Relaxed crystal structures

Ge(SeO3)2 (Pa-3), relaxed in r2SCAN:
{"group": "Pa-3", "cell": {"a": 7.8}, "sites": [["Ge", "4a", 0, 0, 0], ["Se", "8c", 0.3296, 0.3296, 0.3296], ["O", "24d", 0.028, 0.7383, 0.4699]]}

Hf2GeO6 (C2/c), relaxed in r2SCAN:
{"group": "C2/c", "cell": {"a": 15.508, "b": 10.423, "c": 4.982, "beta": 108.01}, "sites": [["Hf", "4e", 0, 0.3801, 0.25], ["Hf", "4e", 0, 0.8735, 0.25], ["Hf", "8f", 0.1716, 0.6232, 0.4411], ["Ge", "8f", 0.1625, 0.1254, 0.3962], ["O", "8f", 0.2531, 0.0491, 0.6531], ["O", "8f", 0.2232, 0.2022, 0.1911], ["O", "8f", 0.0776, 0.0358, 0.1473], ["O", "8f", 0.1024, 0.2192, 0.5741], ["O", "8f", 0.0628, 0.2846, 0.0131], ["O", "8f", 0.0891, 0.5273, 0.0864]]}

Hf2GeO6 (P2/c), relaxed in r2SCAN:
{"group": "P2/c", "cell": {"a": 7.18, "b": 5.006, "c": 11.014, "beta": 105.07}, "sites": [["Hf", "2e", 0, 0.7527, 0.25], ["Hf", "2f", 0.5, 0.7005, 0.25], ["Hf", "4g", 0.207, 0.2145, 0.0779], ["Ge", "4g", 0.2958, 0.2402, 0.4031], ["O", "4g", 0.167, 0.5441, 0.4215], ["O", "4g", 0.511, 0.3928, 0.3813], ["O", "4g", 0.2876, 1.007, 0.2714], ["O", "4g", 0.3732, 0.1101, 0.56], ["O", "4g", 0.0504, 0.0396, 0.3987], ["O", "4g", 0.2041, 0.5286, 0.1955]]}

Hf2SnO6 (P2/c), relaxed in r2SCAN:
{"group": "P2/c", "cell": {"a": 7.397, "b": 5.16, "c": 11.203, "beta": 106.02}, "sites": [["Hf", "2e", 0, 0.7475, 0.25], ["Hf", "2f", 0.5, 0.7033, 0.25], ["Hf", "4g", 0.2078, 0.1947, 0.0808], ["Sn", "4g", 0.2845, 0.2599, 0.3914], ["O", "4g", 0.1485, 0.5777, 0.4294], ["O", "4g", 0.5311, 0.3955, 0.3787], ["O", "4g", 0.2874, 0.9589, 0.2695], ["O", "4g", 0.3672, 0.1184, 0.5661], ["O", "4g", 0.0421, 0.0434, 0.3937], ["O", "4g", 0.1939, 0.4691, 0.2179]]}

Hf2GeO6 (C2/c), relaxed in r2SCAN:
{"group": "C2/c", "cell": {"a": 14.628, "b": 5.19, "c": 5.004, "beta": 93.64}, "sites": [["Ge", "4e", 0, 0.1698, 0.25], ["Hf", "8f", 0.1669, 0.7205, 0.236], ["O", "8f", 0.0683, 0.8997, 0.4458], ["O", "8f", 0.0911, 0.3871, 0.383], ["O", "8f", 0.2435, -0.0066, 0.5009]]}

Hf7Ge3O20 (P1), relaxed in r2SCAN:
{"group": "P1", "cell": {"a": 6.412, "b": 7.708, "c": 7.95, "alpha": 74.17, "beta": 110.47, "gamma": 113.36}, "sites": [["Ge", "1a", 0.008, 0.008, 0.016], ["Ge", "1a", 0.1839, 0.2241, 0.3602], ["Ge", "1a", 0.7386, 0.3233, 0.5259], ["Hf", "1a", 0.3731, 0.4102, 0.7615], ["Hf", "1a", 0.5608, 0.6355, 0.1721], ["Hf", "1a", 0.7892, 0.8595, 0.597], ["Hf", "1a", -0.0282, 0.5102, -0.098], ["Hf", "1a", 0.1675, 0.6883, 0.3361], ["Hf", "1a", 0.3954, 0.9284, 0.7422], ["Hf", "1a", 0.5685, 0.1065, 0.1545], ["O", "1a", -0.0307, 0.172, 0.1352], ["O", "1a", 0.2, 0.4001, 0.4759], ["O", "1a", 0.3625, 0.5699, 0.917], ["O", "1a", 0.5823, 0.7991, 0.3419], ["O", "1a", 0.7812, 0.9777, 0.7967], ["O", "1a", 0.2617, 0.9743, 0.2262], ["O", "1a", 0.5172, 0.2164, 0.6497], ["O", "1a", 0.6745, 0.3677, 0.0012], ["O", "1a", 0.8457, 0.557, 0.3993], ["O", "1a", 0.0776, 0.7907, 0.7957], ["O", "1a", 0.2567, 0.143, 0.9182], ["O", "1a", 0.4532, 0.3334, 0.2971], ["O", "1a", 0.683, 0.5732, 0.6961], ["O", "1a", 0.8795, 0.7603, 0.1065], ["O", "1a", 0.1012, 1.0004, 0.5008], ["O", "1a", 0.9897, 0.3714, 0.7242], ["O", "1a", 0.1892, 0.5732, 0.151], ["O", "1a", 0.3877, 0.7612, 0.5862], ["O", "1a", 0.5323, 0.9155, 0.0138], ["O", "1a", 0.7468, 0.1402, 0.4324]]}

Hf7Ge3O20 (C2), relaxed in r2SCAN:
{"group": "C2", "cell": {"a": 11.453, "b": 4.946, "c": 11.513, "beta": 94.94}, "sites": [["Ge", "2a", 0, 0, 0], ["Ge", "4c", 0.8954, -0.0606, 0.3001], ["Hf", "4c", 0.7926, 0.4648, 0.1091], ["Hf", "4c", 0.0998, 0.4647, 0.1957], ["Hf", "4c", 0.1929, -0.041, 0.4051], ["Hf", "2b", 0, 0.4467, 0.5], ["O", "4c", 0.2024, 0.3063, 0.0528], ["O", "4c", 0.9663, 0.2318, 0.1105], ["O", "4c", 0.7793, 0.1503, 0.2383], ["O", "4c", 0.5928, 0.1333, 0.3594], ["O", "4c", 0.8697, 0.7367, 0.4224], ["O", "4c", 0.1111, 0.7853, 0.0658], ["O", "4c", 0.9271, 0.6974, 0.1925], ["O", "4c", 0.6997, 0.636, 0.2504], ["O", "4c", 0.009, 0.158, 0.3534], ["O", "4c", 0.3329, 0.7509, 0.4784]]}

Hf2GeO6 (C2/c), relaxed in r2SCAN:
{"group": "C2/c", "cell": {"a": 11.443, "b": 4.89, "c": 7.624, "beta": 113.85}, "sites": [["Ge", "4e", 0, 0.9629, 0.25], ["Hf", "8f", 0.1692, 0.5037, 0.0681], ["O", "8f", 0.0046, 0.268, 0.9322], ["O", "8f", 0.1337, 0.8188, 0.8543], ["O", "8f", 0.2226, 0.3423, 0.8377]]}

Hf7Ge3O20 (Pban), relaxed in r2SCAN:
{"group": "Pban", "origin": 1, "cell": {"a": 4.99, "b": 26.121, "c": 4.934}, "sites": [["Ge", "2a", 0, 0, 0], ["Ge", "4j", 0, 0.2982, 0.5], ["Hf", "2c", 0.5, 0, 0.5], ["Hf", "4j", 0, 0.1016, 0.5], ["Hf", "4i", 0, 0.401, 0], ["Hf", "4i", 0, 0.2005, 0], ["O", "8m", 0.2156, 0.0354, 0.2149], ["O", "8m", 0.6976, 0.0643, 0.3044], ["O", "8m", 0.2001, 0.1362, 0.1888], ["O", "8m", 0.7321, 0.1658, 0.304], ["O", "8m", 0.6781, 0.2346, 0.7616]]}

Hf7Ge3O20 (C2/c), relaxed in r2SCAN:
{"group": "C2/c", "cell": {"a": 25.083, "b": 10.406, "c": 5.002, "beta": 100.65}, "sites": [["Ge", "4e", 0, 0.1214, 0.25], ["Ge", "8f", 0.1961, 0.1248, 0.4232], ["Hf", "4e", 0, 0.6262, 0.25], ["Hf", "8f", 0.103, 0.3794, 0.3615], ["Hf", "8f", 0.0988, 0.874, 0.3425], ["Hf", "8f", 0.2043, 0.6228, 0.4819], ["O", "8f", 0.2502, 0.0495, 0.6456], ["O", "8f", 0.2337, 0.2017, 0.1992], ["O", "8f", 0.1457, 0.0349, 0.2077], ["O", "8f", 0.1604, 0.2204, 0.6228], ["O", "8f", 0.1377, 0.2847, 0.0838], ["O", "8f", 0.156, 0.5266, 0.1589], ["O", "8f", 0.052, 0.038, 0.4748], ["O", "8f", 0.0384, 0.2131, 0.0538], ["O", "8f", 0.0618, 0.2836, 0.6064], ["O", "8f", 0.0503, 0.529, 0.5601]]}
